Relaxed structures: Pnma Cd2GeAs4(100) on P-3m1 Hf2N2S(0001)

1 cell of Cd2GeAs4(100) on 8 of Hf2N2S(0001), with [010] along [11-20]; the film is strained by −2.8% and −3.7% in the plane and +3.4% along its normal. The learned potential PET-MAD placed the film on the substrate, for up to three pairs of terminations. DFT then relaxed up to 6 Å on each side of the interface, with the rest of the substrate held and the rest of the film rigid, and the same atoms of each slab alone.

The interface (56 As, 28 Cd, 14 Ge, 64 Hf, 64 N and 32 S atoms), relaxed in r2SCAN+rVV10:
258
Lattice="7.1416 0 0 0 12.3697 0 0 0 64" pbc="T T F"
N 3.57 2.063 6.745
N 7.141 2.063 6.745
N 1.785 5.155 6.745
N 5.356 5.155 6.745
N 3.57 8.248 6.745
N 7.141 8.248 6.745
N 1.785 11.34 6.745
N 5.356 11.34 6.745
Hf 1.785 1.032 7.278
Hf 5.356 1.032 7.278
Hf -0.001 4.124 7.278
Hf 3.57 4.124 7.278
Hf 1.785 7.217 7.278
Hf 5.356 7.217 7.278
Hf -0.001 10.309 7.278
Hf 3.57 10.309 7.278
S 0.001 0.003 9.173
S 3.572 0.003 9.173
S 1.787 3.095 9.173
S 5.358 3.095 9.173
S 0.001 6.188 9.173
S 3.572 6.188 9.173
S 1.787 9.28 9.173
S 5.358 9.28 9.173
Hf 3.57 2.062 11.057
Hf 7.14 2.062 11.057
Hf 1.784 5.154 11.057
Hf 5.355 5.154 11.057
Hf 3.57 8.246 11.057
Hf 7.14 8.246 11.057
Hf 1.784 11.339 11.057
Hf 5.355 11.339 11.057
N 1.785 1.031 11.507
N 5.356 1.031 11.507
N 0 4.123 11.507
N 3.571 4.123 11.507
N 1.785 7.216 11.507
N 5.356 7.216 11.507
N 0 10.308 11.507
N 3.571 10.308 11.507
N 0 2.062 13.227
N 3.571 2.062 13.227
N 1.785 5.154 13.227
N 5.356 5.154 13.227
N 0 8.246 13.227
N 3.571 8.246 13.227
N 1.785 11.339 13.227
N 5.356 11.339 13.227
Hf 1.785 1.031 13.672
Hf 5.356 1.031 13.672
Hf 0 4.123 13.672
Hf 3.571 4.123 13.672
Hf 1.785 7.216 13.672
Hf 5.356 7.216 13.672
Hf 0 10.308 13.672
Hf 3.571 10.308 13.672
S 0 0 15.564
S 3.571 0 15.564
S 1.785 3.092 15.564
S 5.356 3.092 15.564
S 0 6.185 15.564
S 3.571 6.185 15.564
S 1.785 9.277 15.564
S 5.356 9.277 15.564
Hf 0 2.062 17.456
Hf 3.571 2.062 17.456
Hf 1.785 5.154 17.456
Hf 5.356 5.154 17.456
Hf 0 8.246 17.456
Hf 3.571 8.246 17.456
Hf 1.785 11.339 17.456
Hf 5.356 11.339 17.456
N 1.785 1.031 17.901
N 5.356 1.031 17.901
N 0 4.123 17.901
N 3.571 4.123 17.901
N 1.785 7.216 17.901
N 5.356 7.216 17.901
N 0 10.308 17.901
N 3.571 10.308 17.901
N 0 2.062 19.621
N 3.571 2.062 19.621
N 1.785 5.154 19.621
N 5.356 5.154 19.621
N 0 8.246 19.621
N 3.571 8.246 19.621
N 1.785 11.339 19.621
N 5.356 11.339 19.621
Hf 1.785 1.031 20.066
Hf 5.356 1.031 20.066
Hf 0 4.123 20.066
Hf 3.571 4.123 20.066
Hf 1.785 7.216 20.066
Hf 5.356 7.216 20.066
Hf 0 10.308 20.066
Hf 3.571 10.308 20.066
S 0 0 21.958
S 3.571 0 21.958
S 1.785 3.092 21.958
S 5.356 3.092 21.958
S 0 6.185 21.958
S 3.571 6.185 21.958
S 1.785 9.277 21.958
S 5.356 9.277 21.958
Hf 0 2.062 23.85
Hf 3.571 2.062 23.85
Hf 1.785 5.154 23.85
Hf 5.356 5.154 23.85
Hf 0 8.246 23.85
Hf 3.571 8.246 23.85
Hf 1.785 11.339 23.85
Hf 5.356 11.339 23.85
N 1.785 1.031 24.295
N 5.356 1.031 24.295
N 0 4.123 24.295
N 3.571 4.123 24.295
N 1.785 7.216 24.295
N 5.356 7.216 24.295
N 0 10.308 24.295
N 3.571 10.308 24.295
N 0 2.05 26.021
N 3.571 2.05 26.021
N 5.356 5.145 26.014
N 1.785 5.15 26.009
N 0 8.25 26.009
N 3.57 8.25 26.009
N 1.785 11.348 26.01
N 5.356 11.343 26.02
Hf 1.785 7.215 26.449
Hf 5.356 7.211 26.443
Hf 1.785 1.034 26.475
Hf 5.356 1.031 26.476
Hf 0.003 4.113 26.467
Hf 3.567 4.113 26.467
Hf 0.005 10.316 26.453
Hf 3.566 10.316 26.453
S 0.006 6.183 28.32
S 3.565 6.183 28.32
S 1.785 9.305 28.335
S 5.356 9.272 28.321
S 1.785 3.09 28.367
S 5.356 3.064 28.363
S 0.01 12.331 28.409
S 3.56 12.331 28.409
Hf 3.572 8.232 30.093
Hf 7.14 8.232 30.093
Hf 5.356 5.159 30.189
Hf 5.356 11.34 30.201
Hf 1.785 5.193 30.281
Hf 3.582 2.082 30.358
Hf 7.13 2.082 30.358
Hf 1.785 11.375 30.456
N 3.581 4.166 30.708
N 7.131 4.166 30.708
N 5.356 7.236 30.713
N 1.785 7.318 30.673
N 5.356 0.961 30.787
N 1.785 1.077 30.761
N 3.633 10.214 30.825
N 7.078 10.214 30.825
Ge 5.355 5.7 32.959
As 1.784 5.536 33.059
Cd 0.241 9.336 33.101
Cd 3.328 9.337 33.101
As 1.784 11.477 33.174
As 3.645 2.286 33.287
As 7.065 2.286 33.287
As 0.037 6.865 34.037
As 3.532 6.865 34.036
Ge 1.784 3.449 34.301
As 5.355 3.547 34.328
Cd 3.735 0.021 34.643
Cd 6.975 0.021 34.643
As 5.355 10.243 34.611
As 1.785 4.055 36.658
Cd 0.125 6.178 36.663
Cd 3.44 6.18 36.661
As 1.785 9.798 36.698
Ge 5.355 9.723 36.942
As 3.671 0.614 37.213
As 7.041 0.618 37.212
As 0.088 8.547 37.864
As 3.481 8.546 37.867
Ge 1.783 11.801 38.12
Cd 3.708 2.973 38.29
Cd 7.001 2.979 38.289
As 5.351 5.061 38.302
As 5.358 11.716 38.358
As 1.788 5.536 40.42
Cd 0.14 9.162 40.489
Cd 3.434 9.169 40.49
As 1.783 11.248 40.476
Ge 5.355 5.618 40.657
As 3.659 2.366 40.913
As 7.05 2.369 40.912
As 0.09 6.792 41.602
As 3.482 6.799 41.599
Ge 1.784 3.546 41.851
Cd 3.711 -0.001 42.03
Cd 7.003 0.002 42.032
As 5.36 10.284 42.044
As 5.353 3.63 42.088
As 1.787 4.096 44.21
Cd 0.136 6.177 44.225
Cd 3.43 6.181 44.22
As 1.785 9.81 44.169
Ge 5.356 9.728 44.402
As 3.66 0.604 44.654
As 7.051 0.61 44.654
As 0.088 8.547 45.339
As 3.481 8.546 45.341
Ge 1.783 11.801 45.594
Cd 3.708 2.973 45.764
Cd 7.001 2.979 45.764
As 5.351 5.061 45.777
As 5.358 11.716 45.832
As 1.788 5.536 47.895
Cd 0.14 9.162 47.963
Cd 3.434 9.169 47.965
As 1.783 11.248 47.95
Ge 5.355 5.618 48.131
As 3.659 2.366 48.387
As 7.05 2.369 48.387
As 0.09 6.792 49.076
As 3.482 6.799 49.074
Ge 1.784 3.546 49.326
Cd 3.711 -0.001 49.504
Cd 7.003 0.002 49.506
As 5.36 10.284 49.519
As 5.353 3.63 49.562
As 1.785 9.81 51.643
As 1.787 4.096 51.684
Cd 0.136 6.177 51.699
Cd 3.43 6.181 51.694
Ge 5.356 9.728 51.877
As 3.66 0.604 52.128
As 7.051 0.61 52.129
As 0.082 8.555 52.827
As 3.49 8.556 52.828
Ge 1.784 11.781 53.042
Cd 3.696 3 53.281
Cd 7.01 3.005 53.283
As 5.352 5.103 53.284
As 5.358 11.728 53.278
As 1.783 11.105 55.32
As 1.781 5.601 55.438
Cd 3.674 9.158 55.509
Cd 7.035 9.162 55.505
Ge 5.353 5.701 55.682
As 0.055 2.47 55.864
As 3.511 2.468 55.861
Cd 3.869 12.319 56.419
Cd 6.838 12.32 56.418
As 0.094 6.795 56.669
As 3.472 6.792 56.673
As 5.353 3.592 56.949
Ge 1.785 3.697 57.157
As 5.357 10.343 57.316

The strained slab of Pnma Cd2GeAs4(100) alone (56 As, 28 Cd and 14 Ge atoms), relaxed in r2SCAN+rVV10:
98
Lattice="7.1416 0 0 0 12.3697 0 0 0 38.4" pbc="T T F"
As 1.781 11.055 6.842
Ge 5.352 5.343 6.975
As 1.781 5.434 7.168
As 3.683 2.299 7.548
As 7.021 2.299 7.548
Cd 0.304 9.07 7.82
Cd 3.259 9.071 7.819
As 3.621 6.514 8.296
As 7.083 6.514 8.298
Ge 1.781 3.365 8.57
Cd 0.18 12.227 8.712
Cd 3.383 12.227 8.712
As 5.352 3.29 8.906
As 5.353 10.307 8.859
As 1.783 3.965 10.923
Cd 0.144 6.081 10.929
Cd 3.417 6.083 10.927
As 1.783 9.709 10.924
Ge 5.353 9.655 11.15
As 3.664 0.513 11.364
As 7.043 0.517 11.363
As 0.086 8.467 12.069
As 3.479 8.467 12.071
Ge 1.781 11.722 12.325
Cd 3.706 2.894 12.495
Cd 6.999 2.9 12.494
As 5.349 4.981 12.507
As 5.356 11.637 12.563
As 1.786 5.457 14.625
Cd 0.138 9.083 14.693
Cd 3.432 9.09 14.695
As 1.781 11.169 14.681
Ge 5.353 5.538 14.862
As 3.657 2.287 15.117
As 7.048 2.29 15.117
As 0.088 6.713 15.806
As 3.48 6.72 15.804
Ge 1.782 3.467 16.056
As 5.358 10.205 16.249
Cd 3.709 12.29 16.235
Cd 7.001 12.292 16.236
As 5.35 3.55 16.293
As 1.784 4.017 18.415
Cd 0.134 6.098 18.43
Cd 3.427 6.102 18.425
As 1.783 9.731 18.374
Ge 5.354 9.649 18.607
As 3.658 0.525 18.858
As 7.048 0.53 18.859
As 0.086 8.467 19.544
As 3.479 8.467 19.546
Ge 1.781 11.722 19.799
Cd 3.706 2.894 19.969
Cd 6.999 2.9 19.969
As 5.349 4.981 19.981
As 5.356 11.637 20.037
As 1.786 5.457 22.1
Cd 0.138 9.083 22.168
Cd 3.432 9.09 22.17
As 1.781 11.169 22.155
Ge 5.353 5.538 22.336
As 3.657 2.287 22.592
As 7.048 2.29 22.591
As 0.088 6.713 23.281
As 3.48 6.72 23.278
Ge 1.782 3.467 23.531
As 5.358 10.205 23.724
Cd 3.709 12.29 23.709
Cd 7.001 12.292 23.711
As 5.35 3.55 23.767
As 1.783 9.731 25.848
As 1.784 4.017 25.889
Cd 0.134 6.098 25.904
Cd 3.427 6.102 25.899
Ge 5.354 9.649 26.081
As 3.658 0.525 26.333
As 7.048 0.53 26.334
As 0.079 8.476 27.031
As 3.488 8.477 27.033
Ge 1.782 11.702 27.247
Cd 3.694 2.921 27.486
Cd 7.008 2.926 27.488
As 5.35 5.024 27.489
As 5.356 11.649 27.483
As 1.781 11.026 29.524
As 1.779 5.522 29.643
Cd 3.671 9.079 29.714
Cd 7.033 9.083 29.709
Ge 5.351 5.622 29.886
As 0.053 2.391 30.069
As 3.509 2.389 30.066
Cd 3.867 12.24 30.624
Cd 6.836 12.241 30.623
As 0.092 6.716 30.874
As 3.47 6.713 30.878
As 5.351 3.513 31.154
Ge 1.783 3.618 31.362
As 5.355 10.264 31.52
